Relaxed point defects in SnGaSbO6 (P42nm)

Each is one defect in a periodic cell, named by the atoms that it adds and removes. Nearby atoms may have rearranged, and its site needn't be the most stable one. Unless it was free, the lattice is the bulk crystal's, which may come from another functional.

One interstitial Ga atom (Ga11O60Sb10Sn10, charge +3), loosely relaxed in r2SCAN:
91
Lattice="0 4.6558 9.2856 9.3116 4.6558 0 -4.6558 9.3116 0" pbc="T T T"
O 1.478 1.485 0.028
O -1.421 3.207 0
O -1.444 7.812 0.029
Sn -4.61 9.336 0.011
Sn -0.02 9.287 0
O 1.397 10.787 0.01
O 3.287 12.498 0.012
Sb 2.366 2.47 1.494
Sb -2.341 6.84 1.5
Sb 2.353 6.933 1.527
Sb 6.971 7.036 1.536
O 0.966 8.392 1.548
Sb 2.337 11.644 1.51
O 0.959 3.798 1.574
O 5.63 3.764 1.576
O -0.941 5.508 1.574
O 3.742 5.537 1.591
O 8.363 5.578 1.554
O 5.581 8.434 1.59
O 3.696 10.208 1.578
O -3.571 8.504 1.725
O -1.06 10.119 1.723
O 3.317 3.257 3.033
O 1.375 6.082 3.035
O 6.099 6.082 3.049
O 3.229 7.886 3.04
O 7.952 7.884 3.042
O 6.012 10.71 3.034
O 1.413 10.784 3.043
O 3.26 12.5 3.045
Ga 0.008 4.655 3.086
Ga 4.729 4.675 3.086
O -1.339 7.758 3.056
Ga -2.323 9.31 3.146
Ga 0.358 9.273 3.083
Ga 4.598 9.293 3.085
O -3.3 10.867 3.053
Ga 4.307 14.016 3.092
O -1.011 10.086 4.504
O 5.677 13.198 4.507
O 0.909 3.845 4.648
O -0.894 5.473 4.647
O 3.781 5.48 4.64
Sn 2.351 6.926 4.645
O 5.552 8.489 4.638
O 3.745 10.166 4.648
O 0.93 13.111 4.648
Sn 6.979 7.043 4.657
O 0.926 8.437 4.663
Sn 6.932 11.455 4.696
Sn 2.337 11.638 4.678
Sn -2.265 11.827 4.692
O 3.744 14.845 4.674
Sb 0.008 4.662 6.216
O 1.396 6.07 6.23
O 3.274 7.847 6.219
O -1.422 7.865 6.179
O 7.947 7.898 6.239
Sb -0.032 9.276 6.176
Sb 4.619 9.284 6.201
O 1.325 10.738 6.204
O -3.229 10.772 6.18
O 3.338 12.54 6.207
Sb 0.061 13.994 6.199
Sb 4.698 14.004 6.19
O 1.402 15.43 6.229
O 5.989 10.735 6.284
O -1.315 12.549 6.279
Ga 2.337 6.975 7.713
O 0.924 8.382 7.663
O 5.614 8.415 7.686
O -0.965 10.195 7.661
O 3.683 10.195 7.686
O 8.396 10.238 7.706
Ga -2.325 11.635 7.729
Ga 2.33 11.632 7.724
Ga 7.001 11.657 7.745
O -3.685 13.073 7.709
O 0.976 13.073 7.697
O 5.628 13.096 7.67
O -0.931 14.859 7.702
O 3.726 14.882 7.674
Ga 2.343 16.308 7.731
O 3.29 7.848 9.249
Sn 0.012 9.309 9.254
Sn 4.703 9.343 9.274
O 1.427 10.77 9.274
O 6.091 10.821 9.284
O 3.235 12.464 9.277
Sn 4.617 13.944 9.274
O 6.032 15.436 9.258

One interstitial Ga atom (Ga11O60Sb10Sn10, charge +1), loosely relaxed in r2SCAN:
91
Lattice="0 4.6558 9.2856 9.3116 4.6558 0 -4.6558 9.3116 0" pbc="T T T"
O 6.14 6.127 0.009
O 3.167 7.85 0.006
O 1.587 1.316 0.181
O -1.589 8.006 0.179
Sb 2.429 2.674 1.526
Sb -2.434 6.659 1.527
Sb 2.324 6.927 1.546
Sb 6.984 7.05 1.548
Sb 2.326 11.645 1.536
O 5.526 3.692 1.578
O 0.874 3.786 1.587
O -0.882 5.544 1.588
O 3.72 5.519 1.574
O 8.394 5.633 1.6
O 0.916 8.344 1.601
O 5.584 8.453 1.573
O -0.79 10.338 1.59
O 3.782 10.287 1.578
O 5.448 12.943 1.577
Ga -2.332 9.321 1.692
O -1.538 8 2.919
O -3.131 10.631 2.922
O 6.078 6.08 3.028
O 3.232 7.896 3.023
O 3.19 12.592 3.049
O 3.27 3.344 3.142
Ga -0.003 4.668 3.126
Ga 4.718 4.698 3.102
O 1.415 6.033 3.062
O 7.895 7.948 3.061
Ga 0.182 9.295 3.135
Ga 4.59 9.279 3.101
O 6.039 10.633 3.137
O 1.467 10.696 3.051
Ga 4.47 14 3.133
O 0.856 3.724 4.618
O -0.852 5.612 4.627
O 3.828 5.575 4.637
O 5.483 8.405 4.635
O -0.848 10.178 4.602
O 3.754 10.187 4.637
O 0.885 13.081 4.639
O 5.506 13.13 4.594
Sn 2.355 6.969 4.654
Sn 6.954 7.016 4.656
O 0.862 8.366 4.659
Sn -2.315 11.608 4.659
Sn 2.328 11.642 4.664
Sn 6.96 11.68 4.66
O 3.768 14.909 4.658
Sb 0.003 4.662 6.161
O 1.457 6.013 6.233
O 3.244 7.91 6.236
O 7.886 7.946 6.223
O -1.461 7.971 6.226
Sb -0.002 9.312 6.19
Sb 4.648 9.317 6.177
O -3.243 10.712 6.227
O 1.429 10.679 6.229
O 6.059 10.722 6.217
O -1.425 12.586 6.231
O 3.245 12.576 6.222
Sb 0.006 13.971 6.173
Sb 4.647 13.98 6.187
O 1.414 15.368 6.237
O -0.913 5.661 7.644
Ga 2.358 6.941 7.707
O 0.891 8.318 7.689
O 5.593 8.397 7.67
O -0.906 10.307 7.691
O 3.769 10.271 7.682
Ga 2.349 11.608 7.717
Ga -2.353 11.7 7.712
Ga 6.954 11.671 7.716
O 0.924 12.98 7.653
O 5.535 13.02 7.681
O -3.767 13.068 7.71
O -0.895 14.862 7.721
O 3.722 14.913 7.676
Ga 2.326 16.308 7.71
O 3.209 7.958 9.164
Sn -0.006 9.316 9.24
Sn 9.186 9.372 9.243
O 6.098 15.335 9.169
O -1.455 7.891 9.271
Sn 4.723 9.353 9.258
O 1.446 10.741 9.271
Sn 0.126 13.919 9.25
Sn 4.584 13.937 9.259
O 1.5 15.392 9.273
O 3.148 17.218 9.273

One interstitial Sb atom (Ga10O60Sb11Sn10, charge +5), loosely relaxed in r2SCAN:
91
Lattice="0 4.6558 9.2856 9.3116 4.6558 0 -4.6558 9.3116 0" pbc="T T T"
O 1.49 1.502 0.042
O -1.436 3.22 0
O 6.089 6.188 0
O -1.455 7.795 0.044
O 1.384 10.783 0.019
O 3.3 12.519 0.015
Sb 2.379 2.548 1.464
O 8.369 5.607 1.541
Sb -2.354 6.769 1.476
Sb 2.365 6.875 1.509
Sb 6.954 7.064 1.537
O 0.955 8.332 1.495
Sb 2.341 11.66 1.49
O 0.946 3.812 1.576
O 5.645 3.775 1.574
O -0.937 5.485 1.574
O 3.766 5.522 1.6
O 5.549 8.438 1.605
O 3.67 10.204 1.581
O -1.087 10.138 1.724
O -3.516 8.517 1.752
O 3.328 3.265 3.026
O 1.373 6.068 3.031
O 3.119 7.936 3.042
O 7.95 7.89 3.043
O 5.994 10.711 3.027
O 1.403 10.82 3.044
O 3.27 12.483 3.044
Ga 0.001 4.651 3.092
Ga 4.766 4.671 3.087
O 6.13 6.075 3.056
O -1.292 7.682 3.059
Ga 0.761 9.154 3.086
Sb -2.257 9.322 3.131
Ga 4.567 9.293 3.089
O -3.314 10.916 3.059
Ga 4.15 14.061 3.099
O -1.038 10.113 4.502
O 5.726 13.216 4.46
O 0.897 3.859 4.648
O 3.794 5.448 4.634
O -0.892 5.463 4.649
O 5.539 8.509 4.63
O 3.722 10.159 4.647
Sn 2.363 6.862 4.657
Sn 6.969 7.078 4.663
O 0.914 8.378 4.708
Sn 6.899 11.368 4.721
Sn 2.347 11.65 4.697
Sn -2.24 11.926 4.72
O 0.946 13.112 4.651
O 3.747 14.869 4.694
O -1.452 7.87 6.15
Sb -0.001 4.66 6.226
O 1.402 6.044 6.241
O 3.272 7.824 6.21
O 7.944 7.903 6.246
Sb -0.041 9.257 6.2
Sb 4.596 9.271 6.202
O 1.31 10.718 6.187
O -3.227 10.796 6.161
O 3.364 12.553 6.201
Sb 0.09 13.999 6.205
Sb 4.689 14.045 6.221
O 1.406 15.443 6.225
O 5.949 10.739 6.312
O -1.287 12.558 6.314
Ga 2.347 6.959 7.703
O 0.915 8.356 7.665
O 5.612 8.416 7.681
O -0.979 10.189 7.661
O 3.668 10.182 7.682
O 8.387 10.263 7.697
Ga -2.337 11.638 7.729
Ga 2.329 11.611 7.718
Ga 6.987 11.681 7.747
O -3.692 13.08 7.721
O 1.002 13.065 7.694
O 5.623 13.12 7.674
O -0.918 14.856 7.703
O 3.706 14.896 7.691
Ga 2.333 16.321 7.734
O 3.31 7.867 9.221
Sn 0.004 9.301 9.243
O 6.002 15.422 9.24
Sn 0.036 4.721 9.278
Sn 4.728 9.358 9.264
O 1.429 10.74 9.261
O 3.235 12.43 9.275
Sn -0.019 13.923 9.262
Sn 4.581 13.929 9.282

One interstitial Sb atom (Ga10O60Sb11Sn10, charge +3), loosely relaxed in r2SCAN:
91
Lattice="0 4.6558 9.2856 9.3116 4.6558 0 -4.6558 9.3116 0" pbc="T T T"
Sn -0.045 4.747 0.036
O 1.496 6.077 0.009
O -1.506 7.897 0.033
O 1.506 10.72 0.042
O -1.519 3.329 0.05
O -0.973 10.397 1.311
Sb 2.254 2.429 1.492
Sb -2.522 7.006 1.493
Sb 2.462 6.976 1.486
Sb 6.904 6.991 1.526
Sb 2.439 11.745 1.484
O 5.582 3.715 1.566
O 0.844 3.784 1.616
O 3.787 5.565 1.597
O 8.388 5.682 1.571
O 0.841 8.205 1.624
O -3.824 8.447 1.558
O 5.493 8.374 1.575
O 3.786 10.308 1.564
O -0.851 5.78 1.735
O 3.301 3.18 3.039
O 6.054 6.045 3.043
O 7.755 7.937 3.049
O 3.223 7.959 3.035
O -3.215 10.749 3.032
O 6.01 10.699 3.038
O 1.604 10.838 3.047
O 3.274 12.674 3.03
Ga -0.12 4.407 3.105
Ga 4.718 4.625 3.083
O 1.504 6.045 3.063
Ga -0.007 7.084 3.141
O -1.63 7.951 3.052
Ga 4.63 9.327 3.082
Sb -0.107 9.861 3.092
Ga 4.612 14.08 3.079
O -0.814 5.752 4.511
O 0.797 3.826 4.634
O 3.836 5.529 4.616
O 0.784 8.28 4.611
O 5.448 8.406 4.648
O 0.875 13.052 4.649
O 5.455 13.161 4.642
O 3.773 14.948 4.643
Sn 2.493 7.003 4.699
Sn 6.909 6.989 4.666
O 3.829 10.258 4.651
Sn 6.758 11.648 4.7
Sn -2.413 11.735 4.68
Sn 2.451 11.751 4.685
O -0.912 10.364 4.901
Sb -0.029 4.748 6.193
O 1.429 6.087 6.203
O -1.474 7.952 6.193
O 7.846 8.036 6.177
Sb 4.644 9.329 6.202
O 1.469 10.642 6.173
O -3.285 10.794 6.247
O -1.486 12.672 6.232
Sb 0.008 13.961 6.185
Sb 4.624 14.063 6.196
O 1.421 15.352 6.247
O 3.205 7.981 6.278
Sb -0.005 9.291 6.277
O 6.07 10.688 6.283
O 3.243 12.638 6.283
O -0.926 5.705 7.663
Ga 2.319 6.989 7.743
O 5.543 8.357 7.681
O -0.915 10.306 7.722
O 3.763 10.274 7.696
Ga 2.319 11.592 7.703
Ga -2.344 11.715 7.719
Ga 6.97 11.735 7.747
O 0.894 12.972 7.66
O -3.78 13.112 7.679
O 5.554 13.093 7.664
O -0.893 14.923 7.67
O 3.73 14.974 7.695
Ga 2.31 16.321 7.716
O 0.862 8.375 7.75
O 3.178 12.566 9.237
Sn 0.029 13.932 9.221
O 6.103 15.394 9.238
O 3.185 17.274 9.21
Sn -0.042 4.757 9.256
O 1.401 6.174 9.265
O 3.114 7.989 9.262
Sn 4.675 9.302 9.27
O 6.105 10.773 9.252
Sn 4.631 13.983 9.265

One interstitial Sb atom (Ga10O60Sb11Sn10, charge +4, atomic moments summing to 0.9 μB), loosely relaxed in r2SCAN:
91
Lattice="0 4.6558 9.2856 9.3116 4.6558 0 -4.6558 9.3116 0" pbc="T T T"
O 1.465 1.467 0.002
Sn -0.053 4.751 0.033
O 1.45 6.141 0.046
O -1.49 7.917 0.026
O 1.495 10.72 0.036
O -1.533 3.341 0.057
Sb 2.275 2.42 1.51
Sb 2.494 6.98 1.499
Sb 6.883 6.985 1.525
Sb -2.518 7.05 1.475
O -0.913 10.331 1.492
Sb 2.414 11.732 1.485
O 5.568 3.696 1.567
O 0.846 3.769 1.589
O 3.81 5.576 1.581
O 8.382 5.689 1.572
O 5.48 8.385 1.578
O -3.827 8.464 1.575
O 3.789 10.325 1.575
O -0.867 5.774 1.746
O 0.788 8.277 1.719
O 3.261 3.241 3.035
O 6.043 6.034 3.042
O 3.207 7.997 3.036
O -3.231 10.761 3.034
O 1.528 10.776 3.05
O 6.049 10.755 3.039
O 3.239 12.653 3.03
Ga -0.104 4.3 3.104
Ga 4.711 4.613 3.077
O 1.554 6.018 3.053
O 7.72 7.934 3.051
O -1.52 8.049 3.059
Ga 4.646 9.351 3.083
Sb -0.019 9.647 3.088
Ga 4.589 14.087 3.08
Ga -0.042 6.898 3.154
O -0.843 5.722 4.509
O 0.753 8.32 4.504
O 3.856 5.533 4.621
O 5.431 8.417 4.649
O 3.837 10.284 4.645
O 0.868 13.04 4.641
O 5.44 13.167 4.632
O 3.765 14.952 4.644
O 0.814 3.82 4.65
Sn 2.526 6.999 4.688
Sn 6.885 6.984 4.668
O -0.865 10.305 4.722
Sn -2.385 11.727 4.66
Sn 2.429 11.746 4.684
Sn 6.752 11.678 4.718
Sb -0.031 4.747 6.196
O 1.4 6.133 6.173
O -1.456 7.965 6.187
O 7.839 8.04 6.173
Sb 4.631 9.346 6.21
O 1.456 10.649 6.173
O -3.239 10.761 6.22
O -1.452 12.631 6.215
Sb 0.017 13.95 6.178
Sb 4.622 14.07 6.201
O 3.168 8.014 6.267
Sb -0.003 9.309 6.273
O 6.071 10.698 6.293
O 3.232 12.644 6.283
O 1.424 15.345 6.257
O -0.91 5.722 7.668
Ga 2.309 6.996 7.742
O 5.531 8.354 7.668
O -0.913 10.318 7.706
O 3.738 10.277 7.712
Ga 2.315 11.617 7.718
Ga -2.352 11.719 7.705
O 0.883 12.978 7.671
O -3.769 13.118 7.675
O 5.552 13.095 7.665
O -0.911 14.921 7.657
O 3.748 14.999 7.695
Ga 2.322 16.338 7.711
O 0.867 8.387 7.755
Ga 6.97 11.74 7.758
O 6.103 10.768 9.249
Sn 0.015 13.964 9.212
O 6.119 15.408 9.236
O 3.177 17.279 9.221
Sn -0.042 4.763 9.26
O 3.161 7.93 9.278
Sn 4.682 9.292 9.265
O 3.144 12.614 9.252
Sn 4.636 14.001 9.262

One interstitial Sn atom (Ga10O60Sb10Sn11, charge +4), loosely relaxed in r2SCAN:
91
Lattice="0 4.6558 9.2856 9.3116 4.6558 0 -4.6558 9.3116 0" pbc="T T T"
Sn 0.045 0.039 0.004
O 1.49 1.49 0.041
O -1.457 7.805 0.041
O 1.398 10.782 0.012
O 3.29 12.512 0.007
Sb 2.378 2.532 1.47
O 8.361 5.596 1.539
Sb -2.354 6.781 1.477
Sb 2.36 6.899 1.516
Sb 6.961 7.052 1.533
O 0.961 8.356 1.513
Sb 2.343 11.656 1.495
O 0.96 3.822 1.569
O 5.635 3.768 1.571
O -0.949 5.475 1.564
O 3.76 5.534 1.599
O 5.561 8.432 1.598
O 3.684 10.207 1.575
O -3.578 8.484 1.721
O -1.036 10.159 1.702
O 3.33 3.27 3.028
O 1.372 6.074 3.032
O 3.165 7.917 3.041
O 7.952 7.887 3.04
O 5.991 10.702 3.027
O 1.419 10.81 3.044
O 3.257 12.494 3.045
Ga 0.003 4.653 3.084
Ga 4.757 4.673 3.087
O 6.122 6.076 3.052
O -1.291 7.642 3.051
Ga 0.594 9.209 3.084
Ga 4.575 9.291 3.085
O -3.335 10.954 3.051
Ga 4.203 14.047 3.095
Sn -2.274 9.317 3.164
O -0.968 10.141 4.537
O 5.652 13.173 4.516
O 3.789 5.461 4.637
O 5.544 8.5 4.634
O 0.905 3.866 4.652
O -0.898 5.45 4.652
Sn 2.357 6.887 4.651
Sn 6.976 7.065 4.66
O 0.921 8.397 4.69
O 3.739 10.166 4.65
Sn 6.904 11.377 4.713
Sn 2.346 11.648 4.693
Sn -2.243 11.91 4.713
O 0.936 13.109 4.654
O 3.743 14.863 4.688
O -1.447 7.875 6.148
Sb 0.003 4.661 6.229
O 1.401 6.053 6.237
O 3.268 7.833 6.212
O 7.945 7.902 6.245
Sb -0.032 9.271 6.191
Sb 4.601 9.271 6.206
O 1.33 10.725 6.203
O -3.217 10.778 6.155
O 3.341 12.55 6.214
Sb 0.083 14.001 6.207
Sb 4.692 14.02 6.206
O 1.406 15.44 6.226
O 5.971 10.722 6.311
O -1.301 12.567 6.31
Ga 2.338 6.969 7.709
O 0.914 8.362 7.662
O 5.609 8.408 7.684
O -0.97 10.195 7.661
O 3.677 10.189 7.685
O 8.398 10.257 7.706
Ga -2.332 11.631 7.728
Ga 2.328 11.622 7.722
Ga 6.997 11.674 7.743
O -3.689 13.07 7.715
O 0.987 13.072 7.7
O 5.625 13.105 7.671
O -0.922 14.867 7.701
O 3.72 14.89 7.681
Ga 2.339 16.312 7.733
O 3.294 7.875 9.226
Sn 0.01 9.304 9.243
O 6.017 15.416 9.238
O -1.428 7.869 9.282
Sn 4.719 9.356 9.266
O 1.428 10.754 9.266
O 6.09 10.836 9.282
O 3.237 12.442 9.277
Sn -0.025 13.939 9.273
Sn 4.596 13.931 9.274

One interstitial Sn atom (Ga10O60Sb10Sn11, charge +2), loosely relaxed in r2SCAN:
91
Lattice="0 4.6558 9.2856 9.3116 4.6558 0 -4.6558 9.3116 0" pbc="T T T"
O 1.474 1.491 0.022
O -1.446 7.792 0.019
O 1.378 10.791 0.001
O 3.283 12.5 0
Sb 2.376 2.534 1.458
O 8.332 5.59 1.527
Sb -2.362 6.769 1.462
Sb 2.356 6.906 1.51
Sb 6.955 7.054 1.523
O 0.993 8.378 1.514
Sb 2.329 11.646 1.493
O 0.964 3.839 1.556
O 5.64 3.778 1.565
O -0.963 5.455 1.559
O 3.738 5.517 1.586
O 5.57 8.444 1.587
O 3.669 10.194 1.569
O -3.595 8.473 1.691
O -1.036 10.135 1.702
O 3.343 3.267 3.025
O 1.361 6.076 3.023
O 6.094 6.086 3.046
O -1.286 7.646 3.04
O 3.219 7.877 3.031
O 7.953 7.881 3.035
O 5.971 10.694 3.024
O 1.408 10.801 3.04
O -3.369 10.961 3.041
O 3.257 12.487 3.038
Ga -0.001 4.652 3.075
Ga 4.744 4.675 3.08
Ga 0.485 9.231 3.071
Ga 4.57 9.288 3.079
Ga 4.178 14.062 3.095
Sn -2.323 9.306 3.15
O -0.977 10.124 4.511
O 5.622 13.16 4.505
O 0.91 3.874 4.639
O -0.914 5.437 4.642
O 3.769 5.456 4.63
Sn 2.35 6.898 4.636
O 5.55 8.509 4.629
O 3.721 10.151 4.642
O 0.943 13.121 4.642
Sn 6.966 7.067 4.653
O 0.941 8.409 4.664
Sn 6.894 11.376 4.705
Sn 2.335 11.639 4.684
Sn -2.247 11.9 4.701
O 3.704 14.863 4.69
O -1.448 7.858 6.145
Sb -0.002 4.658 6.219
O 1.385 6.063 6.223
O 6.04 6.141 6.222
O 3.276 7.821 6.206
O 7.945 7.891 6.241
Sb -0.032 9.264 6.181
Sb 4.593 9.27 6.201
O 1.324 10.734 6.203
O -3.226 10.776 6.15
O 3.333 12.532 6.211
Sb 0.074 14.001 6.198
Sb 4.682 14.012 6.203
O 5.955 10.72 6.309
O -1.293 12.556 6.3
Ga 2.332 6.957 7.699
O 0.924 8.36 7.66
O 5.616 8.412 7.678
O -0.982 10.187 7.663
O 3.661 10.181 7.683
O 8.381 10.247 7.699
Ga -2.332 11.626 7.715
Ga 2.322 11.621 7.712
Ga 6.991 11.67 7.734
O -3.684 13.068 7.699
O 0.996 13.08 7.691
O 5.624 13.098 7.676
O -0.939 14.858 7.694
O 3.696 14.881 7.681
Ga 2.331 16.309 7.729
O 3.298 7.868 9.2
Sn 0.005 9.305 9.235
O 6.001 15.413 9.214
Sn 0.038 4.687 9.281
O -1.425 7.859 9.27
Sn 4.713 9.351 9.26
O 1.41 10.77 9.256
O 6.071 10.84 9.272
O 3.245 12.432 9.263
Sn -0.024 13.929 9.266
Sn 4.592 13.929 9.268

One interstitial Sn atom (Ga10O60Sb10Sn11, charge +3, atomic moments summing to 0.9 μB), loosely relaxed in r2SCAN:
91
Lattice="0 4.6558 9.2856 9.3116 4.6558 0 -4.6558 9.3116 0" pbc="T T T"
Sn 0.046 0.038 0.003
O 1.487 1.493 0.035
O -1.453 7.805 0.035
O 1.395 10.786 0.01
O 3.29 12.509 0.007
Sb 2.379 2.535 1.469
O 8.352 5.595 1.539
Sb -2.356 6.778 1.475
Sb 2.362 6.901 1.516
Sb 6.962 7.053 1.533
O 0.978 8.362 1.512
Sb 2.341 11.652 1.497
O 0.961 3.83 1.567
O 5.64 3.772 1.572
O -0.951 5.47 1.565
O 3.756 5.529 1.597
O 5.565 8.436 1.597
O 3.682 10.202 1.576
O -3.584 8.486 1.717
O -1.03 10.152 1.703
O 3.338 3.274 3.031
O 1.371 6.075 3.032
O 3.187 7.904 3.04
O 7.953 7.888 3.042
O 5.985 10.698 3.031
O 1.418 10.806 3.045
O 3.26 12.493 3.045
Ga 0.002 4.656 3.084
Ga 4.756 4.674 3.088
O 6.112 6.081 3.053
O -1.285 7.643 3.051
Ga 0.557 9.215 3.079
Ga 4.578 9.289 3.086
O -3.344 10.958 3.051
Ga 4.21 14.048 3.095
Sn -2.281 9.318 3.164
O -0.967 10.14 4.536
O 5.647 13.17 4.515
O 3.786 5.462 4.637
Sn 2.357 6.892 4.649
O 5.548 8.499 4.635
O 0.909 3.872 4.65
O -0.903 5.447 4.653
Sn 6.976 7.064 4.661
O 0.932 8.401 4.682
O 3.734 10.16 4.65
Sn 6.903 11.381 4.714
Sn 2.345 11.645 4.693
Sn -2.242 11.907 4.712
O 0.941 13.114 4.652
O 3.731 14.862 4.688
Sb 0.003 4.662 6.23
O 1.398 6.058 6.235
O 3.273 7.83 6.213
O -1.445 7.87 6.153
O 7.948 7.898 6.247
Sb -0.03 9.271 6.191
Sb 4.602 9.27 6.206
O 1.333 10.73 6.208
O -3.219 10.78 6.16
O 3.341 12.543 6.215
Sb 0.082 14.002 6.207
Sb 4.691 14.019 6.208
O 1.402 15.444 6.228
O 5.969 10.72 6.313
O -1.297 12.567 6.31
Ga 2.338 6.966 7.708
O 0.92 8.362 7.665
O 5.615 8.409 7.685
O -0.972 10.196 7.667
O 3.676 10.187 7.687
O 8.392 10.255 7.707
Ga -2.33 11.631 7.728
Ga 2.331 11.623 7.721
Ga 6.997 11.674 7.743
O -3.685 13.07 7.712
O 0.992 13.075 7.701
O 5.627 13.102 7.677
O -0.924 14.868 7.701
O 3.712 14.888 7.685
Ga 2.339 16.311 7.735
O 3.297 7.877 9.218
Sn 0.01 9.306 9.242
O 6.012 15.414 9.231
O -1.425 7.867 9.281
Sn 4.72 9.354 9.267
O 1.427 10.758 9.264
O 6.085 10.837 9.282
O 3.244 12.438 9.274
Sn -0.023 13.938 9.273
Sn 4.597 13.931 9.274

O in place of one Ga atom (Ga9O61Sb10Sn10, charge +1, atomic moments summing to 1.8 μB), loosely relaxed in r2SCAN:
90
Lattice="0 4.6558 9.2856 9.3116 4.6558 0 -4.6558 9.3116 0" pbc="T T T"
O -1.415 3.155 0.048
Sn 0.03 4.643 -0.001
Sn 4.639 4.661 0.012
O 1.453 6.112 0
O 3.2 7.877 0
O 3.189 12.561 0.006
O 6.151 6.08 0.055
O -3.658 8.299 1.442
Sb 2.336 2.318 1.525
Sb -2.296 6.953 1.526
Sb 2.328 7.002 1.543
Sb 2.301 11.656 1.538
O 0.936 3.73 1.58
O 5.546 3.74 1.589
O -0.914 5.538 1.584
O 3.733 5.591 1.593
Sb 6.855 7.12 1.568
O 0.926 8.406 1.584
O 5.502 8.467 1.596
O -0.92 10.224 1.574
O 3.712 10.269 1.584
O 8.45 5.532 1.668
O 4.304 14.348 2.747
O 3.242 3.227 3.045
O 1.408 6.07 3.037
O 6.067 6.074 3.034
O -1.389 7.883 3.036
O 3.247 7.928 3.044
O 7.902 7.894 3.036
O -3.263 10.733 3.016
O 6.07 10.713 3.043
O 3.202 12.59 3.029
Ga 0.025 4.653 3.079
Ga 4.643 4.656 3.091
Ga -0.011 9.3 3.082
Ga 4.605 9.391 3.111
O 1.399 10.731 3.052
O 0.872 3.767 4.626
O -0.884 5.533 4.619
O 3.767 5.536 4.631
Sn 2.332 6.994 4.638
O 0.886 8.436 4.631
O 5.51 8.461 4.632
O -0.889 10.168 4.632
Sn -2.349 11.61 4.643
Sn 6.976 11.644 4.647
O 0.878 13.121 4.638
Sn 6.944 7.018 4.665
O 3.769 10.227 4.663
Sn 2.322 11.678 4.653
O 5.57 13.062 4.743
O 3.712 14.927 4.812
Sb -0.003 4.664 6.154
O 1.405 6.064 6.214
O -1.37 7.868 6.248
O 3.251 7.912 6.227
O 7.871 7.952 6.24
Sb 0.011 9.301 6.174
Sb 4.649 9.326 6.197
O -3.221 10.684 6.236
O 1.398 10.724 6.223
O -1.383 12.531 6.205
O 3.244 12.558 6.249
Sb 4.675 13.939 6.194
Sb -0.018 13.972 6.183
O 1.351 15.415 6.243
O 6.09 10.691 6.258
O -3.689 12.994 7.589
Ga 2.326 6.983 7.719
O 0.936 8.382 7.682
O 5.563 8.404 7.703
O -0.907 10.193 7.686
O 3.733 10.247 7.7
O 8.432 10.206 7.72
Ga -2.275 11.598 7.712
Ga 2.316 11.642 7.732
Ga 7.005 11.622 7.747
O 5.576 13.029 7.737
O 0.931 13.063 7.673
O -0.952 14.875 7.688
O 3.73 14.914 7.673
Ga 2.309 16.311 7.727
Sn -4.531 13.836 9.21
O 1.418 6.101 9.284
O 3.199 7.855 9.274
O -1.38 12.457 9.253
Sn 0.003 13.961 9.277
Sn 4.611 14.017 9.273
O 1.443 15.431 9.277
O 6.146 15.365 9.256

O in place of one Ga atom (Ga9O61Sb10Sn10, charge -1), loosely relaxed in r2SCAN:
90
Lattice="0 4.6558 9.2856 9.3116 4.6558 0 -4.6558 9.3116 0" pbc="T T T"
O 1.452 1.433 0.002
Sn 0.002 9.293 0.002
Sn 4.668 9.283 -0.001
O 1.401 10.773 0.021
Sn 9.252 4.664 0.074
O 5.558 12.835 1.361
Sb 2.335 2.31 1.515
O 8.361 5.673 1.515
Sb -2.326 6.946 1.507
Sb 2.321 6.967 1.534
Sb 6.991 6.979 1.533
O 0.912 3.684 1.594
O 5.525 3.727 1.585
O -0.894 5.561 1.6
O 3.701 5.551 1.586
O 0.926 8.375 1.576
O 5.567 8.379 1.592
O -0.982 10.176 1.593
O 3.723 10.198 1.563
Sb 2.326 11.641 1.564
O 3.213 3.216 3.046
O 1.4 6.042 3.041
O 6.018 6.095 3.043
O -1.361 7.858 3.017
O 3.238 7.888 3.039
O 7.874 7.947 3.049
O 1.341 10.68 3.035
O 3.2 12.506 3.029
Ga 0.006 4.62 3.1
Ga 4.672 4.669 3.082
Ga 0.002 9.29 3.085
Ga 4.649 9.313 3.075
O 6.076 10.713 3.059
O -3.296 10.727 3.172
O -3.729 9.22 3.313
O 3.747 5.509 4.641
Sn -2.247 6.944 4.617
Sn 2.32 6.969 4.641
Sn 6.981 6.993 4.641
O 0.863 8.406 4.644
O 5.527 8.443 4.639
O -0.896 10.177 4.647
O 3.743 10.163 4.624
Sn 2.325 11.66 4.602
O 0.837 13.083 4.648
O 5.771 13.33 4.637
O 0.896 3.773 4.666
O -0.84 5.511 4.658
Sn -2.281 11.68 4.723
O 3.69 14.888 4.746
Sb 0.002 4.639 6.23
O 1.408 6.052 6.236
O -1.399 7.898 6.216
O 3.243 7.891 6.223
Sb 0.013 9.31 6.183
Sb 4.635 9.32 6.164
O 1.413 10.723 6.202
O 6.018 10.78 6.172
O 3.279 12.548 6.199
Sb 0.007 13.992 6.194
Sb 4.556 14.084 6.199
O 1.352 15.426 6.247
O 7.872 7.939 6.251
O -3.265 10.766 6.262
O -1.388 12.581 6.283
O 5.534 13.072 7.614
Ga 2.319 6.971 7.729
O 0.925 8.383 7.688
O 5.56 8.426 7.672
O -0.897 10.238 7.661
O 3.711 10.225 7.67
O 8.373 10.252 7.688
Ga 2.333 11.637 7.708
Ga 6.957 11.659 7.71
O -3.748 13.048 7.722
O 0.956 13.064 7.675
O -0.931 14.882 7.702
Ga -2.343 11.636 7.759
O 3.685 14.919 7.754
Ga 2.288 16.323 7.751
O -1.515 7.928 9.243
O 6.036 10.82 9.249
O 6.204 15.277 9.248
O 3.209 7.857 9.275
Sn -0.019 9.304 9.284
Sn 4.651 9.325 9.284
O 1.444 10.741 9.273
O -1.375 12.452 9.262
O 3.209 12.492 9.273
O 3.117 17.206 9.278
